Relaxed structures: P6/mmm LaZn5(10-10) on C2/c Ba2ZnO3(001)

4 cells of LaZn5(10-10) on 3 of Ba2ZnO3(001), with [1-21-6] along [310]; the film is strained by +4.7% and +4.0% in the plane and −3.7% along its normal. The learned potential PET-MAD placed the film on the substrate, for up to three pairs of terminations. DFT then relaxed up to 6 Å on each side of the interface, with the rest of the substrate held and the rest of the film rigid, and the same atoms of each slab alone.

The interface (36 Ba, 12 La, 54 O and 78 Zn atoms), relaxed in r2SCAN+rVV10:
180
Lattice="8.7042 5.6641 0 -8.7042 5.6641 0 0 0 44.8" pbc="T T F"
O -5.098 4.355 6.579
O 0.705 4.355 6.579
O 6.508 4.355 6.579
Ba -2.625 4.28 6.894
Ba 3.178 4.28 6.894
Ba 0.277 9.944 6.894
O -2.887 1.947 7.742
O 2.915 1.947 7.742
O 0.014 7.611 7.742
Zn -5.451 5.685 7.912
Zn 0.351 5.685 7.912
Zn 6.154 5.685 7.912
Ba 0.329 2.322 7.953
Ba -2.573 7.986 7.953
Ba 3.23 7.986 7.953
O -3.797 5.615 9.037
O 2.006 5.615 9.037
O 7.809 5.615 9.037
O -6.741 4.572 9.071
O -0.938 4.572 9.071
O 4.865 4.572 9.071
Zn -8.001 5.649 10.156
Zn -2.198 5.649 10.156
Zn 3.605 5.649 10.156
Ba -2.217 2.306 10.341
Ba -5.118 7.97 10.341
Ba 0.684 7.97 10.341
O 0.956 1.919 10.554
O -1.946 7.583 10.554
O 3.857 7.583 10.554
Ba -5.111 4.479 11.263
Ba 0.692 4.479 11.263
Ba 6.494 4.479 11.263
O -2.364 4.546 11.798
O 3.439 4.546 11.798
O 0.537 10.21 11.798
O -4.957 6.782 12.66
O 0.846 6.782 12.66
O 6.649 6.782 12.66
Ba 0.7 1.177 13.172
Ba -2.201 6.841 13.172
Ba 3.602 6.841 13.172
O -5.401 3.725 13.895
O 0.402 3.725 13.895
O -2.5 9.389 13.895
Ba -2.198 3.339 14.143
Ba 3.605 3.339 14.143
Ba 0.703 9.003 14.143
Zn -5.11 5.641 14.276
Zn 0.693 5.641 14.276
Zn 6.495 5.641 14.276
O -3.471 5.631 15.362
O 2.332 5.631 15.362
O 8.135 5.631 15.362
O -6.372 6.741 15.362
O -0.569 6.741 15.362
O 5.234 6.741 15.362
Zn -7.634 5.641 16.449
Zn -1.831 5.641 16.449
Zn 3.972 5.641 16.449
Ba -4.743 3.339 16.582
Ba 1.059 3.339 16.582
Ba -1.842 9.003 16.582
O -1.54 3.725 16.83
O 4.263 3.725 16.83
O 1.361 9.389 16.83
Ba -4.74 6.841 17.552
Ba 1.063 6.841 17.552
Ba 6.865 6.841 17.552
O 0.917 1.118 18.065
O -1.985 6.782 18.065
O 3.818 6.782 18.065
O -4.577 4.546 18.927
O 1.226 4.546 18.927
O -1.676 10.21 18.927
Ba -1.867 4.476 19.449
Ba 3.959 4.503 19.483
Ba 1.048 10.142 19.456
O -4.973 7.65 20.11
O -2.117 1.91 20.158
O 0.917 7.55 20.174
Ba 1.023 2.33 20.337
Ba -1.794 7.978 20.341
Ba 3.891 7.996 20.321
Zn -4.755 5.735 20.522
Zn 1.063 5.634 20.606
Zn 6.828 5.661 20.592
O -0.281 4.544 21.631
O -6.029 4.613 21.552
O 8.444 5.658 21.708
O -3.171 5.833 21.679
O 5.564 4.667 21.825
O 2.6 5.475 21.855
Zn -7.246 5.786 22.663
Zn -1.472 5.8 22.712
O 1.856 1.999 22.762
Ba -1.638 2.281 22.845
O -1.005 7.665 22.76
O 4.562 7.733 22.794
Ba -4.375 8.115 22.804
Zn 4.266 5.811 22.921
Ba 1.549 7.849 22.956
Ba -4.442 4.408 23.646
Ba 1.204 4.099 23.799
Ba -1.217 9.863 23.777
O -1.759 4.608 24.205
O 1.428 10.255 24.192
O 3.935 5.144 24.747
La -6.913 5.382 26.287
La -2.12 5.37 26.308
Zn -0.376 2.086 26.404
La 5.781 5.57 26.404
Zn -4.536 7.703 26.376
La 2.318 5.592 26.546
Zn -0.055 7.84 26.494
Zn 4.117 8.341 26.63
Zn 1.937 2.622 27.611
Zn -2.365 8.338 27.606
Zn -2.389 2.634 27.842
Zn 1.961 8.373 27.891
Zn 4.126 3.783 28.642
Zn -0.16 3.863 28.576
Zn -0.278 9.585 28.553
Zn -0.227 0.997 28.707
Zn -0.198 6.637 28.73
Zn -4.563 6.655 28.699
Zn -4.55 3.954 28.792
Zn 4.131 6.756 28.789
Zn -6.77 5.206 29.443
Zn 6.293 5.221 29.43
Zn -2.362 5.199 29.462
Zn 1.972 5.198 29.522
La 1.949 2.356 30.837
La -2.383 8.036 30.826
La -2.381 2.362 30.898
Zn -0.219 5.225 30.907
Zn 4.148 5.226 30.895
Zn -4.568 5.3 30.945
La 1.947 8.032 30.901
Zn -0.231 10.898 30.892
Zn -6.746 5.21 32.334
Zn -2.394 5.21 32.334
Zn 1.958 5.21 32.334
Zn 6.31 5.21 32.334
Zn -0.218 0.962 33.148
Zn -4.57 3.793 33.147
Zn -0.218 3.793 33.147
Zn 4.134 3.793 33.147
Zn -4.57 6.626 33.148
Zn -0.218 6.626 33.148
Zn 4.134 6.626 33.148
Zn -0.218 9.457 33.147
Zn -2.395 2.375 33.937
Zn 1.957 2.375 33.937
Zn -2.395 8.039 33.937
Zn 1.957 8.039 33.937
La -6.747 5.208 35.35
La -2.395 5.208 35.35
La 1.957 5.208 35.35
La 6.309 5.208 35.35
Zn -0.219 2.376 35.384
Zn -4.571 8.04 35.384
Zn -0.219 8.04 35.384
Zn 4.133 8.04 35.384
Zn -2.4 2.373 37.073
Zn 1.952 2.373 37.073
Zn -2.4 8.037 37.073
Zn 1.952 8.037 37.073
Zn -0.227 0.847 37.441
Zn -4.577 3.902 37.438
Zn -0.225 3.902 37.438
Zn 4.127 3.902 37.438
Zn -4.579 6.511 37.441
Zn -0.227 6.511 37.441
Zn 4.125 6.511 37.441
Zn -0.225 9.566 37.438
Zn -6.757 5.207 38.251
Zn -2.405 5.207 38.251
Zn 1.947 5.207 38.251
Zn 6.299 5.207 38.251

The strained slab of P6/mmm LaZn5(10-10) alone (12 La and 60 Zn atoms), relaxed in r2SCAN+rVV10:
72
Lattice="8.7042 5.6641 0 -8.7042 5.6641 0 0 0 25.6" pbc="T T F"
Zn -0.233 2.363 6.922
La -6.756 5.535 6.913
La -2.408 5.534 6.912
La 1.948 5.535 6.913
La 6.298 5.534 6.91
Zn -4.584 8.031 6.922
Zn -0.232 8.026 6.923
Zn 4.12 8.031 6.923
Zn -2.407 2.7 8.184
Zn 1.944 2.699 8.183
Zn -2.407 8.365 8.183
Zn 1.944 8.363 8.182
Zn -4.582 3.961 9.041
Zn -0.23 3.961 9.039
Zn 4.122 3.962 9.04
Zn -0.23 9.626 9.038
Zn -0.23 1.015 9.101
Zn -4.581 6.68 9.1
Zn -0.229 6.679 9.102
Zn 4.124 6.68 9.1
Zn -6.758 5.234 9.912
Zn -2.405 5.233 9.912
Zn 1.947 5.233 9.913
Zn 6.299 5.233 9.912
La -2.405 2.396 11.27
La 1.947 2.396 11.268
Zn -4.58 5.271 11.325
Zn -0.228 5.27 11.326
Zn 4.124 5.271 11.326
La -2.405 8.06 11.268
La 1.948 8.06 11.267
Zn -0.228 10.934 11.326
Zn -6.755 5.234 12.736
Zn -2.403 5.234 12.736
Zn 1.949 5.234 12.736
Zn 6.301 5.234 12.736
Zn -4.58 3.817 13.549
Zn -0.228 3.817 13.549
Zn 4.124 3.817 13.549
Zn -0.228 9.481 13.549
Zn -0.227 0.986 13.55
Zn -4.58 6.651 13.55
Zn -0.227 6.651 13.55
Zn 4.125 6.651 13.55
Zn -2.404 2.399 14.339
Zn 1.948 2.399 14.339
Zn -2.404 8.063 14.339
Zn 1.948 8.063 14.339
Zn -0.229 2.4 15.785
La -6.756 5.233 15.751
La -2.404 5.233 15.751
La 1.948 5.233 15.751
La 6.3 5.233 15.751
Zn -4.581 8.065 15.785
Zn -0.229 8.065 15.785
Zn 4.123 8.065 15.785
Zn -2.41 2.398 17.475
Zn 1.942 2.398 17.475
Zn -2.41 8.062 17.475
Zn 1.942 8.062 17.475
Zn -0.237 0.872 17.843
Zn -4.587 3.927 17.84
Zn -0.234 3.927 17.84
Zn 4.118 3.927 17.84
Zn -4.589 6.536 17.843
Zn -0.237 6.536 17.843
Zn 4.115 6.536 17.843
Zn -0.234 9.591 17.84
Zn -6.766 5.231 18.653
Zn -2.414 5.231 18.653
Zn 1.938 5.231 18.653
Zn 6.29 5.231 18.653

The interface (36 Ba, 12 La, 54 O and 78 Zn atoms), relaxed in r2SCAN+rVV10:
180
Lattice="8.7042 5.6641 0 -8.7042 5.6641 0 0 0 44.8" pbc="T T F"
O -5.098 4.355 6.832
O 0.705 4.355 6.832
O 6.508 4.355 6.832
Ba -2.625 4.28 7.147
Ba 3.178 4.28 7.147
Ba 0.277 9.944 7.147
O -2.887 1.947 7.995
O 2.915 1.947 7.995
O 0.014 7.611 7.995
Ba 0.329 2.322 8.206
Zn -5.451 5.685 8.165
Zn 0.351 5.685 8.165
Zn 6.154 5.685 8.165
Ba -2.573 7.986 8.206
Ba 3.23 7.986 8.206
O -6.741 4.572 9.324
O -0.938 4.572 9.324
O 4.865 4.572 9.324
O -3.797 5.615 9.29
O 2.006 5.615 9.29
O 7.809 5.615 9.29
Zn -8.001 5.649 10.409
Zn -2.198 5.649 10.409
Zn 3.605 5.649 10.409
Ba -2.217 2.306 10.594
Ba -5.118 7.97 10.594
Ba 0.684 7.97 10.594
O 0.956 1.919 10.807
O -1.946 7.583 10.807
O 3.857 7.583 10.807
Ba -5.111 4.479 11.516
Ba 0.692 4.479 11.516
Ba 6.494 4.479 11.516
O -2.364 4.546 12.051
O 3.439 4.546 12.051
O 0.537 10.21 12.051
O -4.957 6.782 12.913
O 0.846 6.782 12.913
O 6.649 6.782 12.913
Ba 0.7 1.177 13.425
Ba -2.201 6.841 13.425
Ba 3.602 6.841 13.425
O -5.401 3.725 14.148
O 0.402 3.725 14.148
O -2.5 9.389 14.148
Ba -2.198 3.339 14.396
Ba 3.605 3.339 14.396
Ba 0.703 9.003 14.396
Zn -5.11 5.641 14.529
Zn 0.693 5.641 14.529
Zn 6.495 5.641 14.529
O -3.471 5.631 15.615
O 2.332 5.631 15.615
O 8.135 5.631 15.615
O -6.372 6.741 15.615
O -0.569 6.741 15.615
O 5.234 6.741 15.615
Zn -7.634 5.641 16.702
Zn -1.831 5.641 16.702
Zn 3.972 5.641 16.702
Ba -4.743 3.339 16.835
Ba 1.059 3.339 16.835
Ba -1.842 9.003 16.835
O -1.54 3.725 17.083
O 4.263 3.725 17.083
O 1.361 9.389 17.083
Ba -4.74 6.841 17.805
Ba 1.063 6.841 17.805
Ba 6.865 6.841 17.805
O 0.917 1.118 18.318
O -1.985 6.782 18.318
O 3.818 6.782 18.318
O -4.577 4.546 19.18
O 1.226 4.546 19.18
O -1.676 10.21 19.18
Ba -1.859 4.449 19.677
Ba 3.955 4.496 19.685
Ba 1.034 10.142 19.718
O -2.213 1.953 20.396
O -4.808 7.574 20.369
O 0.799 7.559 20.435
Ba 1.089 2.287 20.632
Ba -1.799 8.005 20.562
Ba 3.818 8.001 20.676
Zn -4.733 5.66 20.811
Zn 1.058 5.656 20.824
Zn 6.81 5.729 20.793
O -6.131 4.66 21.811
O -0.215 4.489 21.872
O 5.553 4.637 21.868
O -3.115 5.416 22.037
O 2.664 5.598 21.96
O 8.324 5.892 22.021
Zn -1.35 5.705 22.893
O 2.035 1.84 22.954
Zn 4.321 5.76 23.003
Ba -4.207 7.995 22.96
Ba -1.657 2.474 23.078
Zn -7.446 5.76 23.077
O -1.328 7.674 23.194
O 4.499 7.675 23.296
Ba 1.288 7.653 23.564
Ba -4.806 4.549 23.949
Ba 1.725 4.07 23.982
Ba -1.582 10.171 24.026
O 1.103 10.057 24.512
O 4.377 4.605 24.593
O -0.337 5.488 24.726
Zn -1.764 6.836 25.148
Zn 4.553 7.596 25.587
Zn 0.2 1.798 25.931
Zn -3.973 7.186 26.096
Zn -2.005 1.781 26.927
La 4.513 4.629 26.883
La 0.705 10.195 26.853
Zn 2.474 1.861 27.025
La 0.065 4.854 27.011
Zn 2.523 7.445 27.073
Zn -1.801 7.885 27.293
La -3.964 4.461 27.399
Zn 0.315 1.749 28.508
Zn 0.38 7.555 28.518
Zn 4.666 7.262 28.59
Zn -4.058 7.575 28.586
Zn 2.447 5.996 29.25
Zn -1.81 3.188 29.309
Zn 2.444 3.257 29.292
Zn -6.18 6.081 29.305
Zn -1.857 6.074 29.317
Zn 6.891 6.076 29.259
Zn 2.536 8.91 29.325
Zn -1.841 9.025 29.445
Zn 4.654 4.689 30.103
Zn 0.358 10.354 30.101
Zn 0.32 4.666 30.151
Zn -4.02 4.698 30.3
La 0.329 1.853 31.606
Zn -6.198 4.687 31.605
Zn -1.846 4.687 31.605
Zn 2.507 4.687 31.605
Zn 6.859 4.687 31.605
La -4.023 7.517 31.606
La 0.329 7.517 31.606
La 4.681 7.517 31.606
Zn -4.022 4.686 33.048
Zn 0.33 4.686 33.048
Zn 4.682 4.686 33.048
Zn 0.33 10.35 33.048
Zn -1.849 3.295 33.835
Zn 2.503 3.295 33.835
Zn -6.2 6.078 33.831
Zn -1.848 6.078 33.831
Zn 2.504 6.078 33.831
Zn 6.856 6.078 33.831
Zn -1.849 8.959 33.835
Zn 2.503 8.959 33.835
Zn 0.324 1.848 34.635
Zn -4.028 7.512 34.635
Zn 0.324 7.512 34.635
Zn 4.676 7.512 34.635
Zn -1.852 1.853 35.989
Zn 2.5 1.853 35.989
Zn -1.852 7.517 35.989
Zn 2.5 7.517 35.989
La -4.024 4.681 36.147
La 0.328 4.681 36.147
La 4.68 4.681 36.147
La 0.328 10.346 36.147
Zn 0.323 1.849 37.646
Zn -4.029 7.513 37.646
Zn 0.323 7.513 37.646
Zn 4.675 7.513 37.646
Zn -1.852 3.373 38.027
Zn 2.501 3.373 38.027
Zn -6.203 5.994 38.027
Zn -1.851 5.994 38.027
Zn 2.501 5.994 38.027
Zn 6.853 5.994 38.027
Zn -1.852 9.037 38.027
Zn 2.501 9.037 38.027

The strained slab of P6/mmm LaZn5(10-10) alone (12 La and 60 Zn atoms), relaxed in r2SCAN+rVV10:
72
Lattice="8.7042 5.6641 0 -8.7042 5.6641 0 0 0 25.6" pbc="T T F"
Zn -2.04 6.049 6.405
Zn -4.095 7.4 6.831
Zn 4.527 7.354 6.814
Zn 0.291 1.722 6.88
Zn -1.915 1.757 8.061
Zn 2.469 1.835 8.086
La 0.344 4.668 8.146
La -4.083 4.483 8.171
La 4.68 4.579 8.233
Zn 2.471 7.463 8.232
Zn -1.846 7.747 8.213
La 0.31 10.161 8.186
Zn 0.292 1.773 9.565
Zn -4.055 7.342 9.581
Zn 0.304 7.397 9.555
Zn 4.703 7.407 9.632
Zn -1.833 3.242 10.285
Zn 2.49 3.21 10.338
Zn -6.235 6.016 10.29
Zn -1.874 5.995 10.289
Zn 2.494 5.971 10.338
Zn 6.875 6.032 10.322
Zn -1.87 8.94 10.441
Zn 2.49 8.93 10.354
Zn -4.019 4.664 11.209
Zn 0.302 4.654 11.211
Zn 0.322 10.333 11.236
Zn 4.672 4.679 11.25
La 0.318 1.829 12.636
Zn -6.209 4.663 12.636
Zn -1.857 4.663 12.636
Zn 2.495 4.663 12.636
Zn 6.848 4.663 12.636
La -4.034 7.493 12.636
La 0.318 7.493 12.636
La 4.67 7.493 12.636
Zn -4.033 4.662 14.079
Zn 0.319 4.662 14.079
Zn 4.671 4.661 14.079
Zn 0.319 10.326 14.079
Zn -1.86 3.27 14.866
Zn 2.492 3.27 14.866
Zn -6.212 6.053 14.862
Zn -1.859 6.053 14.862
Zn 2.493 6.053 14.862
Zn 6.845 6.053 14.862
Zn -1.86 8.934 14.866
Zn 2.492 8.934 14.866
Zn 0.313 1.824 15.666
Zn -4.039 7.488 15.666
Zn 0.313 7.488 15.666
Zn 4.665 7.488 15.666
Zn -1.864 1.828 17.019
Zn 2.489 1.828 17.019
Zn -1.864 7.492 17.019
Zn 2.488 7.492 17.019
La -4.035 4.657 17.178
La 0.317 4.657 17.178
La 4.669 4.657 17.178
La 0.317 10.321 17.178
Zn 0.311 1.824 18.677
Zn -4.041 7.488 18.677
Zn 0.311 7.488 18.677
Zn 4.664 7.488 18.677
Zn -1.863 3.349 19.058
Zn 2.489 3.349 19.058
Zn -6.214 5.969 19.058
Zn -1.862 5.969 19.058
Zn 2.49 5.969 19.058
Zn 6.842 5.969 19.058
Zn -1.863 9.013 19.058
Zn 2.489 9.013 19.058

The interface (36 Ba, 12 La, 54 O and 78 Zn atoms), relaxed in r2SCAN+rVV10:
180
Lattice="8.7042 5.6641 0 -8.7042 5.6641 0 0 0 44.8" pbc="T T F"
O -5.098 4.355 6.814
O 0.705 4.355 6.814
O 6.508 4.355 6.814
Ba -2.625 4.28 7.129
Ba 3.178 4.28 7.129
Ba 0.277 9.944 7.129
O -2.887 1.947 7.977
O 2.915 1.947 7.977
O 0.014 7.611 7.977
Zn -5.451 5.685 8.146
Zn 0.351 5.685 8.146
Zn 6.154 5.685 8.146
Ba 0.329 2.322 8.188
Ba -2.573 7.986 8.188
Ba 3.23 7.986 8.188
O -6.741 4.572 9.306
O -0.938 4.572 9.306
O 4.865 4.572 9.306
O -3.797 5.615 9.272
O 2.006 5.615 9.272
O 7.809 5.615 9.272
Zn -8.001 5.649 10.391
Zn -2.198 5.649 10.391
Zn 3.605 5.649 10.391
Ba -2.217 2.306 10.576
Ba -5.118 7.97 10.576
Ba 0.684 7.97 10.576
O 0.956 1.919 10.789
O -1.946 7.583 10.789
O 3.857 7.583 10.789
Ba -5.111 4.479 11.498
Ba 0.692 4.479 11.498
Ba 6.494 4.479 11.498
O -2.364 4.546 12.033
O 3.439 4.546 12.033
O 0.537 10.21 12.033
O -4.957 6.782 12.895
O 0.846 6.782 12.895
O 6.649 6.782 12.895
Ba 0.7 1.177 13.407
Ba -2.201 6.841 13.407
Ba 3.602 6.841 13.407
O -5.401 3.725 14.13
O 0.402 3.725 14.13
O -2.5 9.389 14.13
Ba -2.198 3.339 14.378
Ba 3.605 3.339 14.378
Ba 0.703 9.003 14.378
Zn -5.11 5.641 14.511
Zn 0.693 5.641 14.511
Zn 6.495 5.641 14.511
O -3.471 5.631 15.597
O 2.332 5.631 15.597
O 8.135 5.631 15.597
O -6.372 6.741 15.597
O -0.569 6.741 15.597
O 5.234 6.741 15.597
Zn -7.634 5.641 16.684
Zn -1.831 5.641 16.684
Zn 3.972 5.641 16.684
Ba -4.743 3.339 16.817
Ba 1.059 3.339 16.817
Ba -1.842 9.003 16.817
O -1.54 3.725 17.065
O 4.263 3.725 17.065
O 1.361 9.389 17.065
Ba -4.74 6.841 17.787
Ba 1.063 6.841 17.787
Ba 6.865 6.841 17.787
O 0.917 1.118 18.3
O -1.985 6.782 18.3
O 3.818 6.782 18.3
O -4.577 4.546 19.162
O 1.226 4.546 19.162
O -1.676 10.21 19.162
Ba -1.837 4.496 19.714
Ba 3.951 4.485 19.682
Ba 1.056 10.157 19.698
O -2.074 1.958 20.373
O -4.972 7.572 20.399
O 0.817 7.594 20.392
Ba 1.062 2.332 20.587
Ba -1.847 7.977 20.599
Ba 3.963 7.995 20.601
Zn -4.737 5.649 20.822
Zn 1.042 5.673 20.821
Zn 6.849 5.692 20.766
O 5.564 4.582 21.8
O -6.026 4.582 21.912
O -0.226 4.585 21.919
O 8.457 5.683 21.872
O -3.166 5.629 22.013
O 2.628 5.674 21.973
Zn 4.352 5.782 22.922
Ba -1.422 2.301 23.05
Zn -7.28 5.794 22.951
Ba -4.408 7.953 23.044
O 1.761 2.028 23.09
Zn -1.477 5.735 23.087
O -1.119 7.639 23.091
O 4.753 7.661 23.069
Ba 1.397 8.035 23.062
Ba -1.569 9.928 23.959
Ba -4.347 4.221 24.094
Ba 1.465 4.306 24.072
O 4.293 4.562 24.412
O 1.001 10.294 24.421
O -1.632 4.426 24.55
Zn 4.609 5.315 26.135
Zn -7.939 5.384 26.153
Zn -3.88 6.627 26.329
Zn 0.603 6.67 26.314
Zn -1.59 4.981 26.44
Zn 2.882 7.391 26.92
Zn 2.525 1.656 27.035
Zn -1.665 7.555 27.05
Zn -1.677 1.56 27.16
Zn 7.024 4.679 27.239
Zn -5.802 4.726 27.293
Zn 2.463 4.818 27.356
Zn -3.791 3.207 27.598
Zn 0.457 3.206 27.581
Zn 0.532 8.886 27.645
Zn 4.804 3.194 27.661
Zn -1.679 3.29 29.037
La 0.515 0.356 29.144
La 4.827 6.023 29.137
Zn 2.646 3.099 29.199
La 0.371 6.048 29.237
Zn 2.667 8.724 29.188
La -3.778 6.051 29.256
Zn -1.695 8.832 29.266
Zn -3.833 3.178 30.58
Zn 0.441 3.177 30.589
Zn 4.808 3.222 30.616
Zn 0.513 8.88 30.612
Zn -1.692 1.762 31.438
Zn 2.66 1.762 31.438
Zn -6.044 4.596 31.439
Zn -1.691 4.596 31.439
Zn 2.661 4.596 31.439
Zn 7.013 4.596 31.439
Zn -1.692 7.427 31.438
Zn 2.66 7.427 31.438
Zn 0.485 0.347 32.254
Zn -3.867 6.011 32.254
Zn 0.485 6.011 32.254
Zn 4.837 6.011 32.254
Zn -6.045 6.013 33.645
Zn -1.693 6.013 33.645
Zn 2.659 6.013 33.645
Zn 7.012 6.013 33.645
La -3.866 3.179 33.68
La 0.486 3.179 33.68
La 4.838 3.179 33.68
La 0.486 8.843 33.68
Zn 0.483 0.346 35.039
Zn -3.869 6.01 35.039
Zn 0.483 6.01 35.039
Zn 4.835 6.01 35.039
Zn -1.694 1.688 35.93
Zn -6.047 4.668 35.926
Zn -1.695 4.667 35.926
Zn 2.657 4.668 35.926
Zn 7.01 4.668 35.926
Zn -6.046 7.352 35.93
Zn -1.694 7.352 35.93
Zn 2.659 7.352 35.93
Zn -3.872 3.17 36.746
Zn 0.48 3.17 36.746
Zn 4.832 3.17 36.746
Zn 0.48 8.834 36.746
La 0.483 0.336 38.047
Zn -1.697 3.182 38.037
Zn 2.655 3.182 38.037
La -3.869 6 38.047
La 0.483 6 38.047
La 4.835 6 38.047
Zn -1.697 8.846 38.037
Zn 2.655 8.846 38.037

The strained slab of P6/mmm LaZn5(10-10) alone (12 La and 60 Zn atoms), relaxed in r2SCAN+rVV10:
72
Lattice="8.7042 5.6641 0 -8.7042 5.6641 0 0 0 25.6" pbc="T T F"
Zn 0.495 0.367 6.946
Zn -3.857 6.032 6.946
Zn 0.495 6.032 6.946
Zn 4.847 6.032 6.946
Zn -1.68 1.686 7.713
Zn -6.032 4.715 7.714
Zn -1.68 4.715 7.714
Zn 2.672 4.715 7.714
Zn 7.024 4.715 7.714
Zn -6.032 7.35 7.713
Zn -1.68 7.35 7.713
Zn 2.672 7.35 7.713
Zn -3.855 3.2 8.109
Zn 0.497 3.2 8.109
Zn 4.849 3.2 8.109
Zn 0.497 8.864 8.109
La 0.498 0.369 9.83
Zn -1.678 3.2 9.774
Zn 2.675 3.2 9.774
La -3.854 6.033 9.83
La 0.498 6.033 9.83
La 4.85 6.033 9.83
Zn -1.678 8.865 9.774
Zn 2.675 8.865 9.774
Zn -3.853 3.201 11.212
Zn 0.499 3.201 11.212
Zn 4.851 3.201 11.212
Zn 0.499 8.865 11.212
Zn -1.677 1.785 12.047
Zn 2.676 1.785 12.047
Zn -6.028 4.619 12.048
Zn -1.676 4.619 12.048
Zn 2.676 4.619 12.048
Zn 7.028 4.619 12.048
Zn -1.676 7.449 12.047
Zn 2.676 7.449 12.047
Zn 0.5 0.37 12.863
Zn -3.852 6.034 12.863
Zn 0.5 6.034 12.863
Zn 4.852 6.034 12.863
La -3.851 3.202 14.289
La 0.501 3.202 14.289
La 4.854 3.202 14.289
Zn -6.029 6.036 14.254
Zn -1.677 6.036 14.254
Zn 2.675 6.036 14.254
Zn 7.027 6.036 14.254
La 0.502 8.866 14.289
Zn 0.498 0.369 15.648
Zn -3.854 6.033 15.648
Zn 0.498 6.033 15.648
Zn 4.851 6.033 15.648
Zn -1.678 1.71 16.539
Zn -6.031 4.69 16.535
Zn -1.679 4.69 16.535
Zn 2.673 4.69 16.535
Zn 7.025 4.69 16.535
Zn -6.03 7.374 16.539
Zn -1.678 7.374 16.539
Zn 2.674 7.374 16.539
Zn -3.857 3.192 17.355
Zn 0.495 3.192 17.355
Zn 4.847 3.192 17.355
Zn 0.495 8.856 17.355
Zn -1.681 3.204 18.646
Zn 2.671 3.204 18.646
Zn -1.681 8.868 18.646
Zn 2.671 8.868 18.646
La 0.498 0.359 18.656
La -3.854 6.023 18.656
La 0.498 6.023 18.656
La 4.85 6.023 18.656
